Relaxed structures: Immm Nb3B4(001) on R3m BaTiO3(11-20)

9 cells of Nb3B4(001) on 4 of BaTiO3(11-20), with [010] along [1-100]; the film is strained by −1.0% and −1.7% in the plane and +0.8% along its normal. The learned potential PET-MAD placed the film on the substrate, for up to three pairs of terminations. DFT then relaxed up to 6 Å on each side of the interface, with the rest of the substrate held and the rest of the film rigid, and the same atoms of each slab alone.

The interface (72 B, 28 Ba, 54 Nb, 84 O and 28 Ti atoms), relaxed in r2SCAN+rVV10:
266
Lattice="-7.9878 5.6645 0 -8.0184 -5.6645 0 0 0 48" pbc="T T F"
O -10.045 -1.433 7.413
O -6.043 -1.433 7.413
O -2.042 -1.433 7.413
O -6.028 4.232 7.413
Ba -12.024 -0.022 8.445
Ba -8.023 -0.022 8.445
Ba -4.021 -0.022 8.445
Ba -8.007 5.642 8.445
O -8.06 -2.998 8.589
O -12.046 2.667 8.589
O -8.044 2.667 8.589
O -4.043 2.667 8.589
Ti -10.016 -2.634 8.668
Ti -6.014 -2.634 8.668
Ti -10 3.031 8.668
Ti -5.999 3.031 8.668
O -14.049 1.244 9.929
O -10.047 1.244 9.929
O -6.046 1.244 9.929
O -2.044 1.244 9.929
O -10.05 -1.506 10.08
O -6.048 -1.506 10.08
O -10.034 4.158 10.08
O -6.033 4.158 10.08
Ba -8.014 -2.841 11.443
O -12.081 -0.052 11.39
O -8.079 -0.052 11.39
O -4.078 -0.052 11.39
O -0.076 -0.052 11.39
Ti -13.948 0.079 11.387
Ti -9.947 0.079 11.387
Ti -5.945 0.079 11.387
Ti -1.944 0.079 11.387
Ba -12 2.823 11.443
Ba -7.998 2.823 11.443
Ba -3.997 2.823 11.443
O -10.051 -1.495 12.843
O -6.049 -1.495 12.843
O -14.045 1.338 12.808
O -10.043 1.338 12.808
O -6.042 1.338 12.808
O -2.04 1.338 12.808
O -10.036 4.17 12.843
O -6.034 4.17 12.843
O -8.079 -2.893 14.239
Ti -9.973 -2.778 14.239
Ti -5.972 -2.778 14.239
Ba -12.007 -0.004 14.239
Ba -8.006 -0.004 14.239
Ba -4.004 -0.004 14.239
O -12.065 2.771 14.239
O -8.064 2.771 14.239
O -4.062 2.771 14.239
Ti -9.958 2.886 14.239
Ti -5.956 2.886 14.239
Ba -7.99 5.661 14.239
O -10.051 -1.495 15.635
O -6.049 -1.495 15.635
O -10.036 4.17 15.635
O -6.034 4.17 15.635
O -14.045 1.338 15.67
O -10.043 1.338 15.67
O -6.042 1.338 15.67
O -2.04 1.338 15.67
Ba -8.013 -2.836 17.066
O -12.073 -0.061 17.066
O -8.071 -0.061 17.066
O -4.07 -0.061 17.066
Ti -13.967 0.054 17.066
Ti -9.966 0.054 17.066
Ti -5.964 0.054 17.066
Ti -1.962 0.054 17.066
Ba -12 2.829 17.066
Ba -7.998 2.829 17.066
Ba -3.997 2.829 17.066
O -8.056 5.604 17.066
O -10.051 -1.495 18.497
O -6.049 -1.495 18.497
O -14.045 1.338 18.462
O -10.043 1.338 18.462
O -6.042 1.338 18.462
O -2.04 1.338 18.462
O -10.036 4.17 18.497
O -6.034 4.17 18.497
O -8.079 -2.893 19.893
Ti -9.973 -2.778 19.893
Ti -5.972 -2.778 19.893
Ba -12.007 -0.004 19.893
Ba -8.006 -0.004 19.893
Ba -4.004 -0.004 19.893
O -12.065 2.771 19.893
O -8.064 2.771 19.893
O -4.062 2.771 19.893
Ti -9.958 2.886 19.893
Ti -5.956 2.886 19.893
Ba -7.99 5.661 19.893
O -6.048 -1.425 21.234
O -10.027 -4.225 21.335
O -10.037 -1.41 21.328
O -6.065 1.456 21.315
O -10.012 4.231 21.252
O -6.002 4.255 21.326
O -14.001 1.383 21.441
O -10.066 1.386 21.421
Ti -6.009 -0.074 22.647
Ti -2.073 -0.086 22.692
Ti -14.032 -0.044 22.68
Ti -10.026 -0.02 22.654
O -8.086 0.001 22.719
O -4.036 -0.005 22.654
Ba -8.041 2.783 22.733
Ba -3.999 2.761 22.663
O -7.963 5.633 22.733
Ba -8.005 -2.905 22.756
O -12.013 -0.05 22.787
Ba -12.038 2.759 22.838
O -6.054 -1.377 23.878
O -2.059 -1.423 23.918
O -10.014 -1.612 24.208
O -5.938 4.093 24.164
O -5.943 1.381 24.307
O -10.037 1.385 24.429
O -2.129 1.354 24.351
O -14.046 1.341 24.487
Ba -4.139 -0.324 25.414
Ba -7.981 -0.122 25.366
Ba -8.055 5.431 25.364
Ba -11.991 -0.148 25.452
Ti -10.047 -2.906 25.62
Ti -6.011 2.768 25.57
Ti -9.988 2.521 26.009
O -7.917 2.623 25.974
O -8.283 -3.374 26.216
Ti -6.067 -3.381 26.205
O -12.015 2.518 26.165
O -3.948 2.526 26.406
O -6.264 -1.557 26.49
O -2.051 -1.288 26.513
O -10.022 -1.116 26.789
O -6.176 4.282 26.804
Nb -7.363 2.975 28.189
Nb -8.381 -3.863 28.292
Nb -11.021 -2.09 28.311
Nb -9.348 0.376 28.339
Nb -4.778 1.261 28.329
Nb -11.916 2.314 28.305
Nb -6.554 -1.371 28.419
Nb -2.131 -0.807 28.38
Nb -13.753 -0.181 28.369
B -6.157 -3.589 29.073
B -4.346 -1.068 29.13
B -11.533 0.159 29.138
B -7.053 0.81 29.119
B -9.661 2.656 29.095
B -7.932 5.221 29.13
B -8.766 -1.754 29.213
B -2.55 1.407 29.163
B -5.223 3.302 29.232
B -7.059 -4.837 30.021
B -5.243 -2.345 30.036
B -3.484 0.185 30.049
B -10.583 1.421 30.015
B -6.15 2.046 30.035
B -8.774 3.924 30.009
B -9.701 -2.988 30.054
B -12.368 -1.093 30.062
B -7.924 -0.442 30.071
Nb -7.466 -2.666 30.99
Nb -3.028 -2.041 30.969
Nb -10.148 -0.767 30.976
Nb -5.697 -0.127 30.99
Nb -1.245 0.484 30.987
Nb -12.806 1.121 30.981
Nb -8.352 1.75 30.969
Nb -3.902 2.362 30.997
Nb -6.58 4.266 30.972
B -7.036 -4.863 31.892
B -9.704 -2.98 31.904
B -5.253 -2.347 31.894
B -12.366 -1.085 31.904
B -7.92 -0.449 31.906
B -3.465 0.167 31.903
B -10.576 1.429 31.888
B -6.138 2.061 31.901
B -8.792 3.945 31.89
B -11.474 0.174 32.846
B -9.684 2.688 32.842
B -5.242 3.319 32.848
B -7.902 5.208 32.845
B -6.144 -3.606 32.856
B -8.813 -1.716 32.853
B -4.361 -1.088 32.852
B -7.027 0.804 32.854
B -2.576 1.427 32.859
Nb -8.371 -3.919 33.613
Nb -11.034 -2.031 33.613
Nb -6.586 -1.402 33.613
Nb -2.138 -0.773 33.613
Nb -13.696 -0.143 33.613
Nb -9.248 0.486 33.613
Nb -4.8 1.116 33.613
Nb -11.911 2.374 33.613
Nb -7.463 3.004 33.613
Nb -6.148 -3.605 35.453
Nb -8.81 -1.717 35.453
Nb -4.363 -1.087 35.453
Nb -11.473 0.172 35.453
Nb -7.025 0.801 35.453
Nb -2.577 1.43 35.453
Nb -9.688 2.689 35.453
Nb -5.24 3.318 35.453
Nb -7.902 5.207 35.453
B -8.373 -3.92 36.194
B -11.036 -2.032 36.194
B -6.588 -1.403 36.194
B -2.14 -0.773 36.194
B -13.698 -0.144 36.194
B -9.25 0.486 36.194
B -4.802 1.115 36.194
B -11.913 2.374 36.194
B -7.465 3.003 36.194
B -7.48 -2.662 37.148
B -3.032 -2.032 37.148
B -10.143 -0.773 37.148
B -5.695 -0.144 37.148
B -1.247 0.485 37.148
B -12.805 1.115 37.148
B -8.357 1.744 37.148
B -3.91 2.373 37.148
B -6.572 4.262 37.148
Nb -7.04 -4.865 38.054
Nb -9.703 -2.977 38.054
Nb -5.255 -2.347 38.054
Nb -12.366 -1.088 38.054
Nb -7.918 -0.459 38.054
Nb -3.47 0.17 38.054
Nb -10.58 1.429 38.054
Nb -6.132 2.058 38.054
Nb -8.795 3.947 38.054
B -7.479 -2.663 38.966
B -3.031 -2.033 38.966
B -10.141 -0.774 38.966
B -5.694 -0.145 38.966
B -1.246 0.484 38.966
B -12.804 1.114 38.966
B -8.356 1.743 38.966
B -3.908 2.372 38.966
B -6.571 4.261 38.966
B -8.372 -3.922 39.904
B -11.035 -2.034 39.904
B -6.587 -1.404 39.904
B -2.139 -0.775 39.904
B -13.697 -0.145 39.904
B -9.249 0.484 39.904
B -4.802 1.113 39.904
B -11.912 2.372 39.904
B -7.464 3.001 39.904
Nb -6.149 -3.606 40.626
Nb -8.811 -1.718 40.626
Nb -4.363 -1.088 40.626
Nb -11.474 0.17 40.626
Nb -7.026 0.8 40.626
Nb -2.578 1.429 40.626
Nb -9.689 2.688 40.626
Nb -5.241 3.317 40.626
Nb -7.903 5.205 40.626

The strained slab of Immm Nb3B4(001) alone (72 B and 54 Nb atoms), relaxed in r2SCAN+rVV10:
126
Lattice="-7.9878 5.6645 0 -8.0184 -5.6645 0 0 0 25.6" pbc="T T F"
Nb -8.388 -3.899 6.654
Nb -11.051 -2.011 6.654
Nb -6.603 -1.382 6.654
Nb -2.155 -0.752 6.654
Nb -13.713 -0.123 6.654
Nb -9.265 0.507 6.654
Nb -4.818 1.136 6.654
Nb -11.928 2.395 6.654
Nb -7.48 3.024 6.654
B -6.164 -3.585 7.396
B -8.827 -1.696 7.396
B -4.379 -1.067 7.396
B -11.489 0.192 7.396
B -7.041 0.821 7.396
B -2.594 1.451 7.396
B -9.704 2.709 7.396
B -5.256 3.339 7.396
B -7.919 5.227 7.396
B -7.057 -4.843 8.293
B -9.719 -2.955 8.293
B -5.271 -2.326 8.293
B -12.382 -1.067 8.293
B -7.934 -0.438 8.293
B -3.486 0.192 8.293
B -10.597 1.451 8.293
B -6.149 2.08 8.293
B -8.811 3.968 8.293
Nb -7.495 -2.64 9.244
Nb -3.048 -2.011 9.244
Nb -10.158 -0.752 9.244
Nb -5.71 -0.123 9.244
Nb -1.262 0.506 9.244
Nb -12.821 1.136 9.244
Nb -8.373 1.765 9.244
Nb -3.925 2.395 9.244
Nb -6.587 4.283 9.244
B -7.057 -4.843 10.162
B -9.719 -2.955 10.162
B -5.271 -2.326 10.162
B -12.382 -1.067 10.162
B -7.934 -0.438 10.162
B -3.486 0.192 10.162
B -10.597 1.451 10.162
B -6.149 2.08 10.162
B -8.811 3.968 10.162
B -6.164 -3.585 11.111
B -8.827 -1.696 11.111
B -4.379 -1.067 11.111
B -11.489 0.192 11.111
B -7.041 0.821 11.111
B -2.594 1.451 11.111
B -9.704 2.709 11.111
B -5.256 3.339 11.111
B -7.919 5.227 11.111
Nb -8.388 -3.899 11.88
Nb -11.051 -2.011 11.88
Nb -6.603 -1.382 11.88
Nb -2.155 -0.752 11.88
Nb -13.713 -0.123 11.88
Nb -9.265 0.506 11.88
Nb -4.817 1.136 11.88
Nb -11.928 2.395 11.88
Nb -7.48 3.024 11.88
Nb -6.165 -3.585 13.72
Nb -8.827 -1.696 13.72
Nb -4.38 -1.067 13.72
Nb -11.49 0.192 13.72
Nb -7.042 0.821 13.72
Nb -2.594 1.451 13.72
Nb -9.705 2.709 13.72
Nb -5.257 3.339 13.72
Nb -7.919 5.227 13.72
B -8.39 -3.9 14.461
B -11.053 -2.012 14.461
B -6.605 -1.382 14.461
B -2.157 -0.753 14.461
B -13.715 -0.124 14.461
B -9.267 0.506 14.461
B -4.819 1.135 14.461
B -11.93 2.394 14.461
B -7.482 3.023 14.461
B -7.497 -2.641 15.414
B -3.049 -2.012 15.414
B -10.16 -0.753 15.414
B -5.712 -0.124 15.414
B -1.264 0.506 15.414
B -12.822 1.135 15.414
B -8.374 1.764 15.414
B -3.927 2.394 15.414
B -6.589 4.282 15.414
Nb -7.057 -4.845 16.321
Nb -9.72 -2.956 16.321
Nb -5.272 -2.327 16.321
Nb -12.383 -1.068 16.321
Nb -7.935 -0.439 16.321
Nb -3.487 0.191 16.321
Nb -10.597 1.449 16.321
Nb -6.149 2.079 16.321
Nb -8.812 3.967 16.321
B -7.496 -2.642 17.232
B -3.048 -2.013 17.232
B -10.158 -0.754 17.232
B -5.711 -0.125 17.232
B -1.263 0.505 17.232
B -12.821 1.134 17.232
B -8.373 1.763 17.232
B -3.925 2.393 17.232
B -6.588 4.281 17.232
B -8.389 -3.902 18.171
B -11.052 -2.013 18.171
B -6.604 -1.384 18.171
B -2.156 -0.755 18.171
B -13.714 -0.125 18.171
B -9.267 0.504 18.171
B -4.819 1.134 18.171
B -11.929 2.392 18.171
B -7.481 3.022 18.171
Nb -6.166 -3.586 18.892
Nb -8.828 -1.698 18.892
Nb -4.38 -1.068 18.892
Nb -11.491 0.191 18.892
Nb -7.043 0.82 18.892
Nb -2.595 1.449 18.892
Nb -9.706 2.708 18.892
Nb -5.258 3.337 18.892
Nb -7.92 5.226 18.892
